Relaxed structures: I-42d ZnGeP2(100) on I-4 Cu2ZnSnS4(100)

1 cell of ZnGeP2(100) on 1 of Cu2ZnSnS4(100), with [010] along [010]; the film is strained by +0.8% and −0.7% in the plane and +0.0% along its normal. The learned potential PET-MAD placed the film on the substrate, for up to three pairs of terminations. DFT then relaxed up to 6 Å on each side of the interface, with the rest of the substrate held and the rest of the film rigid, and the same atoms of each slab alone.

The interface (18 Cu, 18 Ge, 36 P, 36 S, 9 Sn and 27 Zn atoms), relaxed in r2SCAN+rVV10:
144
Lattice="5.3958 0 0 0 10.7689 0 0 0 64" pbc="T T F"
S 1.843 4.797 7.614
S 3.369 6.274 7.717
Sn 2.123 8.341 8.828
Zn 5.387 5.524 9.003
Cu 2.264 3.329 9.203
Cu 0.347 10.395 9.593
S 1.499 1.409 10.136
S 4.068 4.079 10.289
S 4.008 9.297 10.301
S 1.252 6.74 10.512
Cu 2.706 5.37 11.607
Zn 2.773 10.751 11.6
Sn 0.036 2.68 11.691
Cu 5.345 8.118 11.754
S 4.066 6.667 12.958
S 1.294 9.521 12.969
S 4.011 1.289 13.084
S 1.458 4.083 13.067
Cu 0 0 14.364
Cu 2.698 2.692 14.364
Zn 0 5.385 14.364
Sn 2.698 8.077 14.364
S 1.393 1.3 15.634
S 3.968 4.085 15.669
S 1.305 6.684 15.791
S 4.125 9.469 15.757
Zn 2.698 0 17.062
Sn 0 2.692 17.062
Cu 2.698 5.385 17.062
Cu 0 8.077 17.062
S 4.091 6.684 18.332
S 1.27 9.469 18.367
S 4.003 1.3 18.489
S 1.428 4.085 18.454
Cu 0 0 19.76
Cu 2.698 2.692 19.76
Zn 0 5.385 19.76
Sn 2.698 8.077 19.76
S 1.393 1.3 21.03
S 3.968 4.085 21.065
S 1.305 6.684 21.187
S 4.125 9.469 21.152
Zn 2.698 0 22.457
Sn 0 2.692 22.457
Cu 2.698 5.385 22.457
Cu 0 8.077 22.457
S 4.091 6.684 23.728
S 1.27 9.469 23.763
S 4.003 1.3 23.885
S 1.428 4.085 23.85
Cu 0 0 25.155
Cu 2.698 2.692 25.155
Zn 0 5.385 25.155
Sn 2.698 8.077 25.155
S 1.402 1.294 26.415
S 3.972 4.086 26.46
S 1.302 6.682 26.584
S 4.125 9.465 26.552
Sn 0.011 2.685 27.84
Cu 2.688 5.378 27.845
Cu 5.37 8.049 27.855
Zn 2.695 10.768 27.861
S 4.061 6.669 29.146
S 1.241 9.461 29.141
S 1.452 4.064 29.25
S 4.009 1.317 29.273
Zn 5.369 5.319 30.515
Cu 0.034 0.06 30.607
Cu 2.707 2.668 30.624
Sn 2.729 8.16 30.553
P 1.37 1.368 31.829
S 4.091 3.981 31.929
S 1.298 6.651 31.919
P 4.171 9.579 31.946
Ge 2.683 0.058 33.24
Ge 0.025 2.608 33.257
Zn 2.709 5.321 33.317
Zn 5.387 8.124 33.324
P 4.038 1.35 34.623
P 1.302 4.01 34.618
P 4.056 6.716 34.636
P 1.402 9.437 34.626
Zn 2.7 2.694 35.987
Ge 0.007 5.375 35.984
Ge 2.705 8.077 35.978
Zn 0.005 10.763 35.974
P 4.069 4.037 37.343
P 1.358 6.726 37.316
P 4.041 9.415 37.34
P 1.353 1.34 37.358
Ge 0.007 2.687 38.697
Zn 2.705 5.379 38.696
Zn 0.006 8.068 38.696
Ge 2.703 10.763 38.696
P 4.055 1.34 40.032
P 1.336 4.034 40.056
P 4.052 6.725 40.078
P 1.376 9.415 40.055
Zn 2.704 2.683 41.412
Ge 0.005 5.378 41.413
Ge 2.705 8.072 41.413
Zn 0.007 10.764 41.412
P 1.357 6.724 42.749
P 1.354 1.341 42.795
P 4.074 4.031 42.771
P 4.034 9.418 42.773
Ge 0.007 2.687 44.13
Zn 2.705 5.379 44.129
Zn 0.006 8.068 44.129
Ge 2.703 10.763 44.129
P 4.055 1.34 45.466
P 1.336 4.034 45.49
P 4.052 6.725 45.512
P 1.376 9.415 45.488
Zn 2.704 2.683 46.846
Ge 0.005 5.378 46.846
Ge 2.705 8.072 46.847
Zn 0.007 10.764 46.845
P 1.354 1.341 48.228
P 4.074 4.031 48.205
P 1.357 6.724 48.182
P 4.034 9.418 48.206
Ge 0.007 2.687 49.563
Zn 2.705 5.379 49.562
Zn 0.006 8.068 49.562
Ge 2.703 10.763 49.562
P 4.09 1.321 50.876
P 1.302 4.102 50.929
P 1.362 9.378 50.922
P 4.036 6.724 50.952
Zn 2.776 2.737 52.148
Ge 2.674 8.02 52.303
Zn 5.383 10.709 52.298
Ge 5.325 5.411 52.351
P 1.468 1.371 53.418
P 4.138 3.917 53.684
P 3.912 9.398 53.669
P 1.318 6.714 53.762
Zn 2.167 4.654 54.672
Ge 0.45 2.797 54.932
Zn 0.303 8.596 54.86
Ge 2.76 0.216 54.967
P 4.761 1.067 56.295
P 0.954 10.242 56.386

The strained slab of I-42d ZnGeP2(100) alone (18 Ge, 36 P and 18 Zn atoms), relaxed in r2SCAN+rVV10:
72
Lattice="5.3958 0 0 0 10.7689 0 0 0 38.4" pbc="T T F"
P 0.665 1.059 7.045
P 4.463 10.239 6.955
Ge 2.648 0.198 8.372
Ge 4.981 2.801 8.404
Zn 5.089 8.601 8.497
Zn 3.258 4.652 8.658
P 1.279 3.925 9.638
P 4.09 6.715 9.56
P 1.483 9.412 9.677
P 3.935 1.382 9.898
Ge 0.092 5.415 10.979
Ge 2.73 8.016 11.018
Zn 0.011 10.729 11.028
Zn 2.622 2.749 11.181
P 4.113 4.098 12.395
P 1.376 6.724 12.377
P 4.046 9.379 12.398
P 1.318 1.318 12.452
Ge 0.004 2.681 13.767
Zn 2.702 5.373 13.766
Zn 0.003 8.062 13.766
Ge 2.7 10.757 13.766
P 4.052 1.334 15.103
P 1.334 4.028 15.127
P 4.049 6.719 15.149
P 1.373 9.409 15.125
Zn 2.701 2.677 16.483
Ge 0.002 5.372 16.483
Ge 2.702 8.066 16.484
Zn 0.004 10.758 16.482
P 4.071 4.025 17.841
P 1.354 6.718 17.819
P 4.032 9.412 17.843
P 1.351 1.335 17.865
Ge 0.004 2.681 19.2
Zn 2.702 5.373 19.199
Zn 0.003 8.062 19.199
Ge 2.7 10.757 19.199
P 4.052 1.334 20.536
P 1.334 4.028 20.56
P 4.049 6.719 20.582
P 1.373 9.409 20.558
Zn 2.701 2.677 21.916
Ge 0.002 5.372 21.916
Ge 2.702 8.066 21.917
Zn 0.004 10.758 21.915
P 1.351 1.335 23.298
P 4.071 4.025 23.275
P 1.354 6.718 23.252
P 4.032 9.412 23.276
Ge 0.004 2.681 24.633
Zn 2.702 5.373 24.632
Zn 0.003 8.062 24.632
Ge 2.7 10.757 24.633
P 4.088 1.315 25.946
P 1.3 4.096 25.999
P 4.033 6.718 26.022
P 1.359 9.372 25.992
Zn 2.774 2.731 27.218
Ge 5.322 5.405 27.421
Ge 2.671 8.014 27.373
Zn 5.38 10.703 27.368
P 1.466 1.365 28.488
P 3.909 9.392 28.739
P 4.135 3.911 28.755
P 1.315 6.708 28.832
Zn 2.164 4.648 29.742
Zn 0.3 8.59 29.93
Ge 2.758 0.21 30.037
Ge 0.447 2.791 30.002
P 4.758 1.061 31.365
P 0.952 10.236 31.456

The interface (18 Cu, 18 Ge, 36 P, 36 S, 9 Sn and 27 Zn atoms), relaxed in r2SCAN+rVV10:
144
Lattice="5.3958 0 0 0 10.7689 0 0 0 64" pbc="T T F"
S 3.938 6.584 7.537
S 1.429 9.623 7.473
Sn 2.661 8.156 8.786
Zn 5.148 5.97 9.237
Cu 0.255 10.191 9.179
Cu 2.686 2.675 10.005
S 1.24 1.166 10.331
S 4.138 4.163 10.383
S 1.423 6.748 10.481
S 4.058 9.38 10.461
Cu 0.019 8.05 11.742
Sn 0.029 2.676 11.846
Cu 2.729 5.372 11.758
Zn 2.709 10.719 11.755
S 4.102 6.687 13.057
S 1.262 9.462 13.095
S 3.975 1.28 13.22
S 1.463 4.11 13.192
Cu 0 0 14.484
Cu 2.698 2.692 14.484
Zn 0 5.385 14.484
Sn 2.698 8.077 14.484
S 1.393 1.3 15.754
S 3.968 4.085 15.789
S 1.305 6.684 15.911
S 4.125 9.469 15.877
Zn 2.698 0 17.182
Sn 0 2.692 17.182
Cu 2.698 5.385 17.182
Cu 0 8.077 17.182
S 4.091 6.684 18.452
S 1.27 9.469 18.487
S 4.003 1.3 18.609
S 1.428 4.085 18.575
Cu 0 0 19.88
Cu 2.698 2.692 19.88
Zn 0 5.385 19.88
Sn 2.698 8.077 19.88
S 1.393 1.3 21.15
S 3.968 4.085 21.185
S 1.305 6.684 21.307
S 4.125 9.469 21.273
Zn 2.698 0 22.578
Sn 0 2.692 22.578
Cu 2.698 5.385 22.578
Cu 0 8.077 22.578
S 4.091 6.684 23.848
S 1.27 9.469 23.883
S 4.003 1.3 24.005
S 1.428 4.085 23.97
Cu 0 0 25.276
Cu 2.698 2.692 25.276
Zn 0 5.385 25.276
Sn 2.698 8.077 25.276
S 1.386 1.304 26.536
S 3.973 4.084 26.58
S 1.31 6.684 26.708
S 4.118 9.475 26.668
Zn 2.693 0.021 27.962
Sn 0.008 2.697 27.989
Cu 2.722 5.396 27.98
Cu 0.004 8.085 27.957
S 4.116 6.699 29.25
S 1.234 9.496 29.286
S 3.984 1.304 29.399
S 1.471 4.072 29.359
Sn 2.685 8.094 30.616
Cu 0.016 0.073 30.732
Zn 5.351 5.255 30.689
Cu 2.684 2.667 30.779
P 1.313 1.375 31.975
P 3.997 4.003 32.003
S 1.277 6.708 32.049
S 4.053 9.564 32.087
Ge 5.352 2.723 33.333
Ge 2.617 0.18 33.447
Zn 2.736 5.291 33.437
Zn 0.014 8.116 33.489
P 4.066 1.391 34.763
P 1.282 4.044 34.756
P 4.012 6.754 34.77
P 1.388 9.475 34.765
Zn 5.379 0.031 36.129
Zn 2.679 2.733 36.113
Ge 5.386 5.405 36.108
Ge 2.69 8.107 36.132
P 1.338 1.38 37.498
P 4.046 4.076 37.479
P 1.328 6.761 37.454
P 4.017 9.454 37.485
Ge 2.683 0.034 38.837
Ge 5.383 2.727 38.836
Zn 2.684 5.422 38.836
Zn 5.381 8.111 38.835
P 4.031 1.381 40.172
P 1.314 4.075 40.194
P 4.034 6.765 40.218
P 1.354 9.456 40.196
Zn 5.382 0.037 41.552
Zn 2.683 2.726 41.552
Ge 5.381 5.418 41.553
Ge 2.685 8.112 41.552
P 1.336 1.38 42.935
P 4.052 4.072 42.913
P 1.333 6.766 42.889
P 4.012 9.459 42.911
Ge 2.683 0.034 44.27
Ge 5.383 2.727 44.269
Zn 2.684 5.422 44.269
Zn 5.381 8.111 44.268
P 4.031 1.381 45.605
P 1.314 4.075 45.628
P 1.354 9.456 45.629
P 4.034 6.765 45.651
Zn 5.382 0.037 46.985
Zn 2.683 2.726 46.985
Ge 5.381 5.418 46.986
Ge 2.685 8.112 46.986
P 4.052 4.072 48.346
P 1.333 6.766 48.322
P 4.012 9.459 48.344
P 1.336 1.38 48.368
Ge 2.683 0.034 49.703
Ge 5.383 2.727 49.702
Zn 2.684 5.422 49.702
Zn 5.381 8.111 49.702
P 3.996 1.4 51.015
P 1.328 4.112 51.062
P 4.05 6.766 51.092
P 1.388 9.388 51.069
Zn 5.309 10.752 52.287
Zn 2.703 2.781 52.438
Ge 0.016 5.47 52.443
Ge 2.761 8.079 52.491
P 1.222 1.35 53.558
P 4.174 4.092 53.808
P 3.948 9.573 53.824
P 1.372 6.776 53.902
Zn 0.523 8.836 54.812
Zn 2.388 4.894 55
Ge 5.325 2.505 55.107
Ge 2.241 10.693 55.072
P 3.325 1.654 56.434
P 1.736 3.248 56.525

The interface (18 Cu, 18 Ge, 36 P, 36 S, 9 Sn and 27 Zn atoms), relaxed in r2SCAN+rVV10:
144
Lattice="5.3958 0 0 0 10.7689 0 0 0 64" pbc="T T F"
S 1.843 4.797 7.057
S 3.369 6.274 7.161
Sn 2.123 8.341 8.271
Zn 5.387 5.524 8.447
Cu 2.264 3.329 8.647
Cu 0.347 10.395 9.037
S 1.499 1.409 9.58
S 4.068 4.079 9.732
S 4.008 9.297 9.745
S 1.252 6.74 9.955
Zn 2.773 10.751 11.043
Sn 0.036 2.68 11.135
Cu 2.706 5.37 11.05
Cu 5.345 8.118 11.198
S 4.066 6.667 12.402
S 1.294 9.521 12.412
S 4.011 1.289 12.528
S 1.458 4.083 12.511
Cu 0 0 13.807
Cu 2.698 2.692 13.807
Zn 0 5.385 13.807
Sn 2.698 8.077 13.807
S 1.393 1.3 15.078
S 3.968 4.085 15.113
S 1.305 6.684 15.235
S 4.125 9.469 15.2
Zn 2.698 0 16.505
Sn 0 2.692 16.505
Cu 2.698 5.385 16.505
Cu 0 8.077 16.505
S 4.091 6.684 17.776
S 1.27 9.469 17.81
S 4.003 1.3 17.933
S 1.428 4.085 17.898
Cu 0 0 19.203
Cu 2.698 2.692 19.203
Zn 0 5.385 19.203
Sn 2.698 8.077 19.203
S 1.393 1.3 20.474
S 3.968 4.085 20.508
S 1.305 6.684 20.631
S 4.125 9.469 20.596
Zn 2.698 0 21.901
Sn 0 2.692 21.901
Cu 2.698 5.385 21.901
Cu 0 8.077 21.901
S 4.091 6.684 23.172
S 1.27 9.469 23.206
S 4.003 1.3 23.329
S 1.428 4.085 23.294
Cu 0 0 24.599
Cu 2.698 2.692 24.599
Zn 0 5.385 24.599
Sn 2.698 8.077 24.599
S 1.407 1.274 25.859
S 3.954 4.089 25.88
S 1.275 6.747 26.037
S 4.136 9.469 25.994
Sn 5.362 2.655 27.259
Cu 2.705 5.448 27.255
Zn 2.646 10.672 27.325
Cu 0.044 8.172 27.423
S 1.412 4.089 28.55
S 4.065 6.75 28.509
S 3.986 1.243 28.723
S 1.321 9.509 28.796
Cu 0.581 0.625 29.759
Cu 2.581 2.677 29.859
Zn 5.3 5.376 29.873
Sn 3.079 8.262 30.315
S 4.109 3.818 31.102
S 1.554 6.437 31.117
Ge 0.446 2.34 31.424
Zn 0.405 7.748 32.569
P 4.103 6.485 33.363
P 1.775 9.428 33.359
P 4.844 1.621 33.536
P 1.04 3.192 33.528
Zn 0.163 5.138 34.649
Zn 2.93 2.439 34.722
Ge 2.973 7.934 34.719
Ge 0.373 10.603 34.78
P 1.584 6.526 36.038
P 4.247 3.845 36.137
P 4.343 9.268 36.084
P 1.671 1.111 36.219
Zn 0.26 7.87 37.445
Ge 0.259 2.498 37.463
Ge 2.919 5.216 37.456
Zn 3.01 10.526 37.525
P 4.322 1.149 38.835
P 1.603 3.843 38.811
P 4.282 6.537 38.833
P 1.606 9.227 38.857
Zn 2.954 2.5 40.191
Zn 0.255 5.189 40.19
Ge 2.953 7.88 40.191
Ge 0.257 10.574 40.191
P 1.584 1.152 41.549
P 4.301 9.228 41.527
P 4.304 3.843 41.573
P 1.624 6.534 41.551
Ge 0.255 2.496 42.908
Ge 2.955 5.189 42.907
Zn 0.256 7.884 42.907
Zn 2.953 10.573 42.907
P 1.603 3.843 44.244
P 4.322 1.149 44.268
P 4.282 6.537 44.266
P 1.606 9.227 44.29
Zn 2.954 2.5 45.624
Zn 0.255 5.189 45.623
Ge 2.953 7.88 45.625
Ge 0.257 10.574 45.624
P 1.584 1.152 46.983
P 4.304 3.843 47.006
P 1.624 6.534 46.984
P 4.301 9.228 46.96
Ge 0.255 2.496 48.341
Ge 2.955 5.189 48.34
Zn 0.256 7.884 48.34
Zn 2.953 10.573 48.34
P 4.322 1.149 49.701
P 1.603 3.843 49.677
P 4.282 6.537 49.699
P 1.606 9.227 49.723
Zn 3.015 2.548 51.016
Zn 0.281 5.217 51.092
Ge 2.919 7.856 51.068
Ge 0.248 10.56 51.064
P 1.652 1.186 52.302
P 4.332 3.839 52.44
P 4.246 9.209 52.394
P 1.607 6.566 52.507
Ge 0.36 2.489 53.711
Ge 3.019 5.196 53.839
Zn 2.877 10.593 53.764
Zn 0.083 7.838 53.879
P 4.78 0.715 54.976
P 0.975 9.885 55.038
P 1.827 3.615 55.175
P 4.029 6.654 55.346
Zn 0.252 5.17 55.533
Ge 0.689 0.399 56.91

The strained slab of I-42d ZnGeP2(100) alone (18 Ge, 36 P and 18 Zn atoms), relaxed in r2SCAN+rVV10:
72
Lattice="5.3958 0 0 0 10.7689 0 0 0 38.4" pbc="T T F"
Ge 0.851 1.862 6.591
Zn 0.301 7.95 7.882
P 4.077 6.462 8.098
P 1.878 9.497 8.285
P 1.009 3.225 8.418
P 4.844 1.646 8.494
Zn 0.134 5.319 9.595
Ge 3.085 7.927 9.613
Zn 2.927 2.534 9.708
Ge 0.415 10.622 9.744
P 1.675 6.564 10.947
P 4.305 3.917 11.049
P 4.394 9.275 11.015
P 1.705 1.158 11.143
Ge 0.301 2.553 12.39
Ge 2.974 5.261 12.39
Zn 0.338 7.9 12.369
Zn 3.072 10.563 12.44
P 1.656 3.89 13.73
P 4.374 1.196 13.754
P 4.335 6.584 13.752
P 1.659 9.274 13.776
Zn 3.007 2.547 15.11
Zn 0.308 5.235 15.11
Ge 3.006 7.927 15.111
Ge 0.31 10.621 15.11
P 4.354 9.275 16.447
P 1.637 1.199 16.469
P 4.357 3.889 16.492
P 1.676 6.581 16.471
Ge 0.308 2.543 17.827
Ge 3.008 5.236 17.827
Zn 0.309 7.931 17.826
Zn 3.006 10.62 17.826
P 4.374 1.196 19.187
P 1.656 3.89 19.163
P 4.335 6.584 19.185
P 1.659 9.274 19.209
Zn 3.007 2.547 20.543
Zn 0.308 5.235 20.543
Ge 3.006 7.927 20.544
Ge 0.31 10.621 20.543
P 1.637 1.199 21.902
P 4.357 3.889 21.926
P 1.676 6.581 21.904
P 4.354 9.275 21.88
Ge 0.308 2.543 23.261
Ge 3.008 5.236 23.26
Zn 0.309 7.931 23.259
Zn 3.006 10.62 23.259
P 4.374 1.196 24.62
P 1.656 3.89 24.596
P 4.335 6.584 24.619
P 1.659 9.274 24.642
Zn 3.067 2.595 25.936
Zn 0.334 5.264 26.011
Ge 2.972 7.902 25.987
Ge 0.301 10.607 25.984
P 1.705 1.232 27.221
P 4.299 9.256 27.313
P 4.385 3.886 27.359
P 1.66 6.613 27.427
Ge 0.413 2.536 28.63
Zn 2.93 10.64 28.683
Ge 3.072 5.243 28.758
Zn 0.136 7.885 28.799
P 4.833 0.762 29.895
P 1.028 9.932 29.957
P 1.879 3.662 30.095
P 4.082 6.701 30.265
Zn 0.305 5.217 30.453
Ge 0.742 0.446 31.83
